Relaxed structures from a DFT study of interstitial H in amorphous In-Ga-Zn oxide (In:Ga:Zn = 2:3:1)

They can include metastable forms and reference structures, such as a clean host or a free molecule. Learned potentials proposed many of the starting structures, and made any amorphous part.

A periodic cell (Ga36In24O102Zn12), relaxed in HSE06:
174
Lattice="12.9819 0 0 0 12.9819 0 0 0 12.9819" pbc="T T T"
O 0.334 9.381 0.101
O 10.534 10.824 0.123
Ga 2.901 3.119 0.609
O 7.019 3.876 0.673
O 7.285 11.054 0.684
O 9.92 3.739 0.836
Ga 8.517 4.913 0.761
O 1.841 11.698 0.803
O 3.643 9.035 0.935
In 1.107 0.67 1.023
O 12.923 2.301 1.044
Ga 0.423 6.01 1.046
O 6.58 7.851 1.016
Ga 8.934 10.492 1.099
In 6.831 0.046 1.215
O 1.794 4.548 1.211
O 11.828 7.196 1.218
In 11.501 9.21 1.239
O 9.384 8.719 1.282
Ga 3.279 5.705 1.435
In 3.77 11.088 1.412
O 4.27 4.074 1.498
Zn 1.672 8.976 1.507
O 10.402 0.816 1.786
O 2.845 1.703 1.906
O 1.721 7.102 1.923
Ga 5.008 8.17 1.929
Ga 8.072 7.702 2.065
Ga 5.907 3.817 2.17
O 4.944 12.569 2.153
Ga 9.978 2.573 2.26
O 8.743 5.96 2.316
Ga 0.011 3.326 2.475
O 12.583 5.117 2.491
O 4.344 6.644 2.632
O 9.664 11.029 2.729
In 10.868 6.244 2.765
Ga 4.222 1.101 2.93
O 12.766 9.853 2.874
O 7.995 0.358 2.952
O 5.76 2.149 3.021
O 0.825 0.008 3.116
O 5.28 9.425 3.217
O 2.633 10.45 3.173
Ga 9.761 12.78 3.219
O 8.463 3.05 3.269
O 11.344 2.99 3.428
O 6.372 4.944 3.527
Ga 0.958 11.21 3.471
O 7.959 8.459 3.692
Zn 1.809 7.118 3.894
O 1.053 2.887 3.971
O 10.823 7.923 4.011
Ga 7.197 1.587 4.095
Ga 8.146 4.698 4.133
Zn 9.368 9.703 4.148
Ga 1.531 1.163 4.39
O 2.612 5.432 4.434
O 10.003 5.284 4.543
Ga 3.853 9.821 4.495
O 3.391 0.914 4.579
In 4.675 6.019 4.636
Ga 12.193 9.121 4.592
Ga 6.573 9.107 4.731
O 10.41 0.137 4.909
O 3.283 8.095 4.894
O 6.224 0.184 5
Ga 11.272 3.958 4.984
Ga 1.425 4.284 5.146
O 0.522 7.993 5.115
O 0.469 11.037 5.259
O 6.008 7.465 5.429
O 10.837 10.152 5.356
O 5.374 10.313 5.523
O 12.713 4.922 5.636
Zn 10.14 7.011 5.62
O 7.951 10.318 5.583
O 7.688 2.326 5.732
Zn 11.843 12.052 5.776
O 7.63 5.007 5.896
O 0.84 0.584 6.005
Ga 7.009 11.863 6.066
O 2.909 10.555 6.176
In 4.683 0.766 6.319
O 10.797 2.853 6.311
In 9.38 1.28 6.446
O 4.951 4.845 6.394
In 2.012 8.524 6.513
O 2.09 3.462 6.615
Ga 7.089 6.63 6.634
Ga 1.7 11.943 6.567
O 8.649 7.599 6.741
Ga 6.59 3.635 6.751
O 8.558 12.43 7.039
In 9.664 10.642 7.091
O 11.125 7.223 7.315
O 5.369 2.357 7.41
O 1.845 6.345 7.415
O 5.732 12.166 7.417
O 2.991 0.288 7.468
In 4.682 10.219 7.513
In 12.75 6.029 7.581
In 3.348 4.821 7.714
O 11.559 11.318 7.656
In 1.501 1.865 7.761
Ga 11.316 2.973 8.083
O 3.641 8.425 8.077
O 0.75 8.887 8.137
O 6.46 6.306 8.289
Ga 9.619 7.611 8.317
O 7.571 3.738 8.351
O 6.309 9.207 8.369
O 1.239 11.697 8.356
O 12.545 1.704 8.481
O 9.815 1.907 8.466
Ga 12.878 10.456 8.627
O 11.951 4.524 8.748
O 9.479 9.444 8.857
O 3.032 3.25 9.061
Zn 4.889 2.528 9.287
In 2.131 7.523 9.259
In 5.274 7.65 9.319
O 4.045 11.172 9.264
Ga 2.706 12.584 9.296
Zn 5.76 12.55 9.304
Ga 8.414 2.503 9.388
Zn 7.57 9.783 9.591
O 3.71 6.073 9.685
O 0.253 6.647 9.735
O 9.099 6.551 9.711
O 1.682 1.143 9.848
In 7.363 5.213 9.835
O 4.372 0.739 10.024
O 7.314 1.222 10.116
O 6.948 11.528 10.441
O 12.453 10.175 10.462
In 12.669 1.435 10.579
O 5.71 3.818 10.595
Ga 2.292 2.802 10.739
Ga 12.823 5.087 10.744
O 9.821 12.053 10.848
O 0.544 3.403 10.888
O 8.491 3.592 10.944
Ga 3.641 10.344 10.869
O 6.086 6.443 10.993
O 2.248 8.819 10.994
In 10.182 10.022 10.985
O 2.386 11.763 11.034
Ga 8.17 12.792 10.984
O 4.969 9.021 11.09
Ga 4.474 5.217 11.27
Ga 10.022 6.549 11.332
O 10.811 1.729 11.371
O 11.117 5.111 11.431
In 0.048 8.094 11.384
O 8.048 9.221 11.421
O 10.927 8.134 11.455
O 3.358 3.823 11.845
In 6.847 2.582 11.941
Zn 10.322 3.445 11.906
In 3.982 0.326 12.023
Zn 6.394 10.37 12.021
In 0.683 11.164 12.009
Zn 7.188 7.576 12.123
O 0.559 6.221 12.207
Zn 3.633 8.019 12.192
O 12.677 12.951 12.265
O 2.394 1.603 12.392
O 4.588 11.324 12.39
O 8.628 6.227 12.486
In 10.555 0.136 12.706
O 8.324 0.607 12.676
O 3.942 6.288 12.759
O 5.626 1.254 12.93

A periodic cell (Ga36HIn24O102Zn12, charge -1), relaxed in r2SCAN:
175
Lattice="12.9819 0 0 0 12.9819 0 0 0 12.9819" pbc="T T T"
O 0.419 9.49 0.111
O 10.4 10.744 0.075
O 12.526 12.485 0.275
Ga 2.856 3.139 0.565
O 2.313 12.062 0.575
O 7.016 3.84 0.669
Ga 8.509 4.888 0.733
O 7.228 11.017 0.722
O 9.945 3.762 0.855
O 3.671 9.015 0.877
O 12.896 2.396 1.045
Ga 0.42 6.054 1.031
O 6.579 7.831 0.994
In 1.055 0.714 1.109
Ga 8.872 10.431 1.125
In 6.826 0.049 1.216
O 1.767 4.57 1.222
O 11.862 7.277 1.199
In 11.531 9.313 1.21
O 9.386 8.673 1.333
O 4.261 4.086 1.446
Ga 3.269 5.715 1.426
In 3.926 11.041 1.419
Zn 1.73 9.006 1.493
O 10.364 0.853 1.844
O 2.844 1.763 1.906
O 1.744 7.128 1.892
Ga 5.008 8.158 1.891
Ga 8.045 7.675 2.073
Ga 5.886 3.835 2.156
O 5.002 12.562 2.239
Ga 9.994 2.603 2.291
O 8.716 5.934 2.311
Ga 0.031 3.413 2.472
O 12.601 5.212 2.533
O 4.357 6.643 2.614
In 10.848 6.321 2.721
O 9.663 11.026 2.724
Ga 4.224 1.12 2.9
O 12.722 9.887 2.905
O 7.978 0.343 2.981
O 5.762 2.174 3.02
O 5.251 9.471 3.146
O 2.57 10.402 3.082
O 0.876 0 3.151
Ga 9.747 12.781 3.245
O 8.47 3.063 3.304
O 11.366 3.045 3.439
O 6.362 4.97 3.51
Ga 0.931 11.206 3.506
O 7.933 8.458 3.697
Zn 1.768 7.139 3.855
O 1.056 2.916 3.97
O 10.788 7.976 4.013
Ga 7.202 1.611 4.096
Ga 8.145 4.738 4.111
Zn 9.377 9.689 4.136
Ga 1.569 1.199 4.39
O 2.598 5.463 4.377
Ga 3.832 9.834 4.445
O 10.002 5.357 4.518
O 3.42 0.946 4.572
In 4.663 6.043 4.621
Ga 12.179 9.146 4.618
Ga 6.571 9.137 4.735
O 3.274 8.1 4.837
O 10.418 0.16 4.934
O 6.237 0.196 5.003
Ga 11.261 4.032 4.97
Ga 1.437 4.319 5.136
O 0.497 7.976 5.108
O 0.449 11.016 5.289
O 5.987 7.499 5.437
O 10.822 10.189 5.364
O 5.36 10.342 5.473
Zn 10.105 7.049 5.609
O 7.952 10.338 5.583
O 12.724 4.923 5.674
O 7.657 2.325 5.761
Zn 11.849 12.085 5.807
O 7.65 5.027 5.887
O 0.857 0.586 5.984
O 2.912 10.56 6.112
Ga 7.031 11.895 6.081
In 4.72 0.803 6.321
O 10.638 2.994 6.294
O 4.99 4.865 6.369
In 9.38 1.306 6.469
O 2.213 3.474 6.533
In 2.023 8.523 6.485
Ga 1.72 11.952 6.548
Ga 7.074 6.639 6.629
O 8.625 7.627 6.744
Ga 6.612 3.65 6.769
In 9.668 10.647 7.104
O 8.569 12.453 7.073
O 11.115 7.312 7.282
O 3.028 0.277 7.435
O 1.865 6.349 7.379
O 5.755 12.177 7.436
O 5.369 2.393 7.463
In 4.699 10.229 7.481
In 12.749 6.122 7.57
In 1.579 1.916 7.701
In 3.401 4.836 7.717
O 11.566 11.347 7.678
Ga 11.274 3.11 8.02
O 3.654 8.422 8.025
O 0.739 8.875 8.102
O 12.556 1.846 8.237
O 7.645 3.735 8.347
O 6.47 6.262 8.288
Ga 9.61 7.614 8.319
O 6.342 9.18 8.294
O 1.269 11.675 8.323
O 9.891 1.906 8.519
Ga 12.892 10.46 8.632
O 11.826 4.658 8.732
O 9.471 9.444 8.867
O 3.029 3.27 9.048
In 2.143 7.522 9.238
O 4.066 11.16 9.24
Zn 4.845 2.48 9.344
In 5.291 7.639 9.292
Ga 2.724 12.6 9.279
Zn 5.732 12.553 9.35
Ga 8.447 2.487 9.41
Zn 7.551 9.773 9.563
O 1.692 1.174 9.734
O 3.727 6.07 9.661
O 9.106 6.548 9.716
O 0.253 6.664 9.716
In 7.386 5.179 9.864
O 4.332 0.706 10.104
O 7.318 1.201 10.098
In 12.564 1.343 10.264
O 12.453 10.099 10.448
O 6.982 11.51 10.403
O 5.706 3.784 10.605
H 12.639 12.573 10.628
Ga 2.212 2.801 10.716
O 0.453 3.385 10.733
Ga 12.801 5.099 10.712
O 9.853 12.067 10.838
Ga 3.654 10.328 10.851
O 8.516 3.548 10.984
O 6.089 6.408 10.995
O 2.263 8.799 10.966
O 4.973 8.966 11.015
In 10.168 10.008 10.97
O 2.36 11.727 10.958
Ga 8.196 12.778 10.971
Ga 4.475 5.201 11.264
Ga 10.033 6.541 11.344
In 0.077 8.144 11.395
O 8.018 9.198 11.403
O 10.929 1.678 11.486
O 11.119 5.096 11.47
O 10.932 8.121 11.478
O 3.279 3.874 11.803
Zn 10.397 3.394 11.946
In 6.819 2.504 11.951
Zn 6.415 10.363 11.994
In 0.612 11.329 11.963
Zn 7.172 7.566 12.103
Zn 3.639 7.995 12.143
In 3.772 0.229 12.153
O 0.569 6.237 12.188
O 4.655 11.245 12.319
O 2.259 1.682 12.353
O 8.614 6.217 12.475
O 8.301 0.607 12.673
In 10.584 0.086 12.795
O 3.96 6.288 12.756
O 5.536 1.204 12.939

A periodic cell (Ga36HIn24O102Zn12, charge -1), relaxed in HSE06:
175
Lattice="12.9819 0 0 0 12.9819 0 0 0 12.9819" pbc="T T T"
O 0.418 9.504 0.108
O 10.414 10.736 0.087
O 12.54 12.516 0.239
Ga 2.85 3.154 0.565
O 2.324 12.079 0.562
O 7.026 3.838 0.667
Ga 8.513 4.891 0.735
O 7.239 11.015 0.713
O 9.931 3.749 0.845
O 3.69 9.03 0.886
O 12.96 2.409 1.044
O 6.582 7.827 1.008
In 1.075 0.715 1.104
Ga 0.434 6.074 1.059
Ga 8.88 10.432 1.126
In 6.838 0.037 1.199
O 1.789 4.603 1.223
O 11.873 7.298 1.239
In 11.54 9.317 1.214
O 9.392 8.681 1.347
O 4.276 4.087 1.432
Ga 3.296 5.719 1.416
In 3.914 11.057 1.41
Zn 1.744 9.012 1.479
O 10.366 0.855 1.838
O 2.856 1.771 1.9
O 1.748 7.149 1.91
Ga 5.015 8.161 1.906
Ga 8.054 7.679 2.078
Ga 5.894 3.829 2.15
O 5.003 12.568 2.212
Ga 9.984 2.601 2.283
O 8.733 5.941 2.303
Ga 0.024 3.408 2.48
O 12.583 5.202 2.515
O 4.354 6.646 2.625
In 10.849 6.322 2.731
O 9.635 11.036 2.73
Ga 4.231 1.121 2.89
O 12.688 9.921 2.917
O 7.972 0.356 2.959
O 5.76 2.18 3.027
O 0.907 0.001 3.142
O 2.565 10.406 3.079
O 5.246 9.46 3.168
Ga 9.736 12.788 3.232
O 8.47 3.059 3.3
O 11.361 3.044 3.425
O 6.368 4.964 3.502
Ga 0.929 11.21 3.513
O 7.92 8.465 3.694
Zn 1.794 7.145 3.872
O 1.061 2.921 3.97
O 10.783 7.956 4.028
Ga 7.193 1.597 4.092
Ga 8.142 4.719 4.118
Zn 9.353 9.702 4.144
Ga 1.588 1.206 4.379
O 2.606 5.464 4.411
O 9.994 5.338 4.518
Ga 3.822 9.831 4.453
O 3.438 0.956 4.564
In 4.671 6.019 4.625
Ga 12.159 9.137 4.604
Ga 6.555 9.119 4.742
O 10.398 0.149 4.923
O 3.269 8.11 4.865
O 6.247 0.18 5.011
Ga 11.258 4.017 4.964
Ga 1.428 4.321 5.143
O 0.507 8.015 5.097
O 0.446 11.053 5.29
O 5.992 7.47 5.43
O 10.809 10.169 5.375
O 5.348 10.319 5.488
Zn 10.118 7.023 5.625
O 7.938 10.317 5.602
O 7.66 2.313 5.75
O 12.713 4.926 5.659
Zn 11.811 12.048 5.796
O 7.627 5.004 5.885
O 0.896 0.615 5.981
O 2.901 10.57 6.112
Ga 7.031 11.877 6.09
In 4.721 0.777 6.316
O 10.662 2.948 6.27
O 4.969 4.856 6.383
In 9.37 1.293 6.456
In 2.007 8.539 6.494
Ga 1.714 11.966 6.548
O 2.169 3.496 6.566
Ga 7.071 6.619 6.631
Ga 6.599 3.63 6.767
O 8.63 7.585 6.752
In 9.662 10.636 7.117
O 8.577 12.436 7.058
O 11.123 7.291 7.299
O 3.034 0.28 7.439
O 5.373 2.363 7.443
O 1.84 6.354 7.398
O 5.752 12.162 7.433
In 4.685 10.221 7.484
In 12.74 6.085 7.594
In 1.576 1.908 7.697
In 3.377 4.848 7.718
O 11.554 11.327 7.677
Ga 11.273 3.086 8
O 3.638 8.426 8.029
O 0.749 8.894 8.117
O 12.563 1.843 8.256
O 6.462 6.274 8.291
Ga 9.613 7.599 8.32
O 6.316 9.184 8.314
O 1.257 11.696 8.319
O 7.611 3.731 8.354
O 9.862 1.916 8.488
Ga 12.892 10.473 8.638
O 11.8 4.636 8.705
O 9.463 9.431 8.862
O 3.049 3.285 9.05
In 2.132 7.532 9.238
O 4.051 11.16 9.234
Zn 4.848 2.476 9.327
In 5.277 7.641 9.289
Ga 2.719 12.605 9.278
Ga 8.438 2.493 9.404
Zn 5.72 12.528 9.351
Zn 7.549 9.768 9.565
O 1.704 1.192 9.729
O 3.72 6.087 9.659
O 9.101 6.537 9.714
O 0.261 6.652 9.738
In 7.372 5.184 9.852
O 4.338 0.7 10.104
O 7.337 1.207 10.12
In 12.585 1.357 10.274
O 6.99 11.514 10.404
O 12.455 10.105 10.454
O 5.7 3.787 10.61
H 12.642 12.584 10.601
Ga 2.228 2.816 10.712
O 0.472 3.404 10.733
Ga 12.83 5.115 10.774
Ga 3.646 10.332 10.845
O 9.853 12.044 10.849
O 8.505 3.556 10.973
O 6.088 6.411 10.984
O 2.26 8.793 10.968
O 4.966 8.977 11.007
In 10.16 9.996 10.983
O 2.351 11.723 10.953
Ga 8.204 12.775 10.977
Ga 4.47 5.211 11.255
Ga 10.034 6.533 11.333
In 0.076 8.158 11.393
O 8.019 9.195 11.403
O 10.946 1.68 11.481
O 11.124 5.095 11.462
O 10.935 8.115 11.457
O 3.269 3.9 11.804
In 6.813 2.521 11.941
Zn 10.385 3.394 11.932
In 0.605 11.336 11.95
Zn 6.413 10.372 11.99
In 3.788 0.236 12.143
Zn 7.176 7.555 12.11
Zn 3.653 8.011 12.146
O 0.553 6.265 12.216
O 2.297 1.693 12.345
O 4.643 11.252 12.312
O 8.625 6.216 12.475
O 8.332 0.576 12.681
In 10.591 0.092 12.784
O 3.973 6.301 12.752
O 5.571 1.189 12.917

A periodic cell (Ga36HIn24O102Zn12, charge +1), relaxed in r2SCAN:
175
Lattice="12.9819 0 0 0 12.9819 0 0 0 12.9819" pbc="T T T"
O 0.33 9.392 0.142
O 10.483 10.816 0.093
Ga 2.887 3.138 0.589
O 7.006 3.884 0.648
O 7.248 11.04 0.642
O 9.957 3.741 0.809
Ga 8.523 4.888 0.765
O 1.872 11.721 0.792
O 3.642 9.039 0.898
O 12.914 2.329 0.962
O 6.589 7.859 0.976
In 1.084 0.671 1.055
Ga 8.881 10.441 1.08
In 6.791 0.044 1.174
O 1.768 4.571 1.206
Ga 0.434 6.095 1.155
O 9.37 8.672 1.224
In 11.474 9.233 1.25
O 11.821 7.208 1.27
In 3.792 11.074 1.413
O 4.246 4.092 1.502
Ga 3.281 5.73 1.453
Zn 1.69 9.027 1.552
O 10.383 0.767 1.747
O 2.846 1.697 1.851
Ga 5.02 8.196 1.886
O 1.763 7.149 1.969
Ga 8.066 7.67 2.048
Ga 5.893 3.826 2.148
Ga 10.011 2.538 2.217
O 4.939 12.56 2.171
O 8.726 5.927 2.332
Ga 0.053 3.353 2.401
O 12.605 5.135 2.549
O 4.402 6.664 2.612
O 9.66 10.949 2.707
In 10.841 6.2 2.784
O 7.956 0.309 2.916
Ga 4.197 1.099 2.915
O 12.699 9.875 2.925
O 5.742 2.139 2.961
O 0.794 0.024 3.134
O 2.563 10.409 3.149
O 8.477 3.01 3.204
O 5.24 9.473 3.181
Ga 9.711 12.719 3.162
O 11.401 2.92 3.361
O 6.383 4.896 3.545
Ga 0.917 11.222 3.505
O 7.927 8.477 3.645
O 1.106 2.903 3.885
Zn 1.842 7.164 3.929
Ga 7.178 1.594 4.027
Ga 8.161 4.631 4.149
O 10.766 7.851 4.079
Zn 9.363 9.651 4.175
Ga 1.498 1.192 4.412
O 2.664 5.464 4.359
O 10.042 5.161 4.544
Ga 3.82 9.86 4.491
O 3.358 0.891 4.561
In 4.728 6.052 4.612
Ga 12.138 9.046 4.583
Ga 6.551 9.15 4.684
O 10.317 0.057 4.868
Ga 11.34 3.84 4.944
O 3.293 8.13 4.931
O 6.221 0.238 4.999
Ga 1.499 4.288 5.061
O 0.522 8.007 5.117
O 0.464 11.15 5.306
O 6.024 7.526 5.436
O 10.839 10.112 5.403
O 7.938 10.321 5.549
O 5.369 10.382 5.49
O 7.659 2.435 5.639
O 12.759 4.853 5.57
Zn 10.198 6.819 5.683
Zn 11.752 12.002 5.708
O 7.687 5.086 5.894
Ga 6.928 11.842 6.034
O 0.78 0.737 6.057
O 10.835 2.635 6.198
O 2.88 10.612 6.165
In 4.652 0.836 6.31
In 9.233 1.23 6.344
O 5.022 4.893 6.373
O 2.272 3.459 6.481
In 1.974 8.576 6.536
Ga 7.154 6.721 6.621
Ga 1.675 12.05 6.576
Ga 6.594 3.711 6.728
O 8.753 7.656 6.731
In 9.604 10.626 7.101
O 8.47 12.405 7.057
O 5.393 2.407 7.415
O 1.867 6.328 7.391
O 11.122 6.791 7.421
O 5.67 12.212 7.399
O 2.941 0.372 7.461
In 4.644 10.259 7.496
In 12.848 5.696 7.617
In 3.415 4.851 7.677
O 11.516 11.434 7.693
In 1.441 2.062 7.757
Ga 11.352 2.564 7.955
O 3.605 8.459 8.081
O 0.675 8.878 8.171
H 11.946 0.171 8.347
O 12.736 3.675 8.273
O 7.605 3.781 8.313
O 6.514 6.367 8.276
Ga 9.683 7.547 8.333
O 6.312 9.243 8.304
O 9.727 1.825 8.386
O 1.215 11.721 8.356
O 12.302 1.062 8.584
Ga 12.856 10.484 8.627
O 9.538 9.395 8.857
O 3.023 3.302 9.036
In 2.108 7.481 9.243
O 4.011 11.221 9.246
Ga 8.377 2.504 9.345
Zn 4.893 2.555 9.277
In 5.276 7.683 9.296
Zn 5.721 12.592 9.286
Ga 2.676 12.66 9.267
Zn 7.564 9.768 9.556
O 3.734 6.091 9.679
O 0.274 6.455 9.742
O 9.119 6.526 9.737
O 1.605 1.257 9.773
In 7.371 5.227 9.83
O 4.31 0.784 10.01
O 7.258 1.219 10.055
O 6.909 11.516 10.394
O 12.435 10.205 10.471
O 5.72 3.834 10.576
Ga 2.327 2.839 10.72
In 12.733 1.44 10.784
Ga 3.614 10.386 10.842
O 9.79 12.058 10.801
O 8.507 3.571 10.914
Ga 8.13 12.787 10.921
O 0.573 3.42 11
O 6.096 6.465 10.995
O 2.203 8.834 10.972
O 4.931 9.04 11.048
In 10.159 10.009 10.978
O 2.35 11.833 11.008
Ga 0.018 5.132 11.062
O 10.799 1.722 11.35
O 11.179 5.066 11.317
Ga 4.506 5.248 11.28
Ga 10.069 6.518 11.338
In 0.065 8.167 11.347
O 8.044 9.219 11.383
O 10.956 8.113 11.453
O 3.374 3.855 11.844
In 6.849 2.562 11.928
Zn 10.312 3.442 11.874
In 3.929 0.333 12.027
Zn 6.361 10.357 11.977
In 0.693 11.164 12.037
Zn 7.231 7.57 12.108
Zn 3.605 8.031 12.162
O 2.332 1.63 12.341
O 0.637 6.355 12.313
O 12.648 12.929 12.342
O 4.571 11.328 12.36
O 8.666 6.203 12.484
O 8.265 0.642 12.612
In 10.49 0.102 12.677
O 3.935 6.314 12.762
O 5.569 1.277 12.924

A periodic cell (Ga36HIn24O102Zn12, charge +1), relaxed in HSE06:
175
Lattice="12.9819 0 0 0 12.9819 0 0 0 12.9819" pbc="T T T"
O 0.329 9.408 0.136
O 10.488 10.81 0.1
Ga 2.886 3.155 0.585
O 7.022 3.876 0.65
O 7.253 11.034 0.639
O 9.945 3.731 0.804
Ga 8.53 4.894 0.765
O 1.868 11.729 0.782
O 3.659 9.054 0.906
O 12.962 2.331 0.967
O 6.594 7.854 0.991
In 1.112 0.676 1.054
Ga 8.885 10.442 1.081
In 6.8 0.031 1.161
O 1.793 4.6 1.208
Ga 0.443 6.107 1.17
O 9.381 8.681 1.241
O 11.838 7.237 1.313
In 11.483 9.246 1.255
Ga 3.304 5.735 1.438
In 3.777 11.09 1.401
O 4.266 4.097 1.48
Zn 1.7 9.031 1.536
O 10.379 0.773 1.743
O 2.862 1.709 1.839
Ga 5.027 8.2 1.901
O 1.762 7.165 1.979
Ga 5.903 3.817 2.142
Ga 8.076 7.676 2.054
O 4.933 12.569 2.142
Ga 10.001 2.539 2.214
O 8.746 5.938 2.323
Ga 0.04 3.342 2.412
O 12.582 5.12 2.515
O 4.395 6.668 2.619
O 9.636 10.965 2.709
In 10.846 6.21 2.793
O 7.948 0.321 2.899
Ga 4.201 1.102 2.908
O 12.673 9.906 2.936
O 5.737 2.145 2.974
O 0.83 0.03 3.132
O 2.564 10.419 3.146
O 8.478 3.006 3.211
O 5.24 9.463 3.201
Ga 9.703 12.73 3.154
O 11.394 2.917 3.357
O 6.391 4.894 3.532
Ga 0.919 11.229 3.512
O 7.921 8.488 3.644
O 1.107 2.909 3.888
Zn 1.866 7.173 3.94
Ga 7.166 1.576 4.029
O 10.77 7.836 4.099
Ga 8.161 4.615 4.151
Zn 9.343 9.673 4.182
Ga 1.514 1.2 4.413
O 2.671 5.469 4.389
O 10.039 5.15 4.54
Ga 3.819 9.863 4.495
O 3.373 0.906 4.558
In 4.739 6.02 4.606
Ga 12.126 9.042 4.574
Ga 6.543 9.127 4.696
O 10.306 0.055 4.861
Ga 11.336 3.831 4.944
O 6.223 0.213 5.001
O 3.287 8.149 4.952
Ga 1.495 4.292 5.066
O 0.533 8.044 5.11
O 0.468 11.188 5.307
O 6.031 7.489 5.422
O 10.832 10.104 5.41
O 5.365 10.357 5.506
O 7.656 2.402 5.64
O 12.751 4.848 5.568
O 7.93 10.3 5.575
Zn 10.207 6.8 5.694
Zn 11.734 11.983 5.705
O 7.67 5.05 5.891
Ga 6.933 11.826 6.043
O 0.812 0.764 6.065
O 10.841 2.616 6.187
O 2.878 10.626 6.167
In 4.657 0.81 6.307
In 9.236 1.223 6.34
O 5.01 4.882 6.381
O 2.258 3.476 6.493
In 1.968 8.598 6.537
Ga 7.145 6.685 6.621
Ga 1.675 12.063 6.58
Ga 6.582 3.686 6.726
O 8.746 7.604 6.738
O 8.485 12.395 7.043
In 9.612 10.626 7.11
O 5.386 2.382 7.398
O 1.851 6.323 7.408
O 11.128 6.776 7.437
O 5.674 12.198 7.398
O 2.95 0.372 7.465
In 4.634 10.254 7.499
In 12.846 5.681 7.629
In 3.4 4.862 7.672
O 11.514 11.424 7.697
In 1.459 2.067 7.756
Ga 11.357 2.551 7.941
O 3.591 8.463 8.084
O 0.684 8.89 8.169
O 12.732 3.666 8.257
O 7.568 3.772 8.323
O 6.5 6.37 8.276
Ga 9.679 7.534 8.331
O 6.284 9.245 8.33
H 11.938 0.169 8.366
O 9.714 1.855 8.366
O 1.21 11.732 8.353
O 12.284 1.058 8.601
Ga 12.861 10.488 8.632
O 9.528 9.385 8.843
O 3.031 3.315 9.035
In 2.1 7.487 9.238
O 4.002 11.224 9.241
Ga 8.372 2.509 9.344
Zn 4.891 2.556 9.264
In 5.262 7.682 9.294
Zn 5.714 12.573 9.288
Ga 2.67 12.662 9.267
Zn 7.564 9.765 9.555
O 3.73 6.104 9.674
O 9.109 6.515 9.731
O 1.602 1.269 9.763
In 7.354 5.23 9.819
O 0.282 6.458 9.755
O 4.313 0.781 10.008
O 7.278 1.223 10.074
O 6.917 11.521 10.395
O 12.438 10.203 10.473
O 5.713 3.836 10.582
Ga 2.324 2.849 10.715
In 12.737 1.447 10.784
Ga 3.606 10.393 10.835
O 9.791 12.035 10.811
O 8.496 3.576 10.908
Ga 8.139 12.783 10.93
O 0.571 3.425 10.991
O 6.094 6.469 10.983
O 2.195 8.822 10.97
O 4.922 9.054 11.045
In 10.155 9.997 10.985
O 2.338 11.823 10.997
Ga 0.011 5.137 11.07
O 11.172 5.062 11.302
Ga 4.497 5.256 11.269
Ga 10.065 6.513 11.323
O 10.814 1.717 11.36
O 10.958 8.107 11.428
In 0.064 8.17 11.354
O 8.047 9.215 11.381
O 3.359 3.873 11.837
In 6.848 2.579 11.92
Zn 10.303 3.438 11.868
In 3.951 0.348 12.016
Zn 6.358 10.366 11.97
In 0.686 11.175 12.03
Zn 7.232 7.561 12.115
Zn 3.613 8.046 12.164
O 2.361 1.633 12.332
O 0.601 6.361 12.326
O 12.653 12.935 12.333
O 4.555 11.346 12.353
O 8.675 6.204 12.484
O 8.29 0.607 12.621
In 10.498 0.099 12.672
O 3.941 6.324 12.752
O 5.605 1.263 12.901
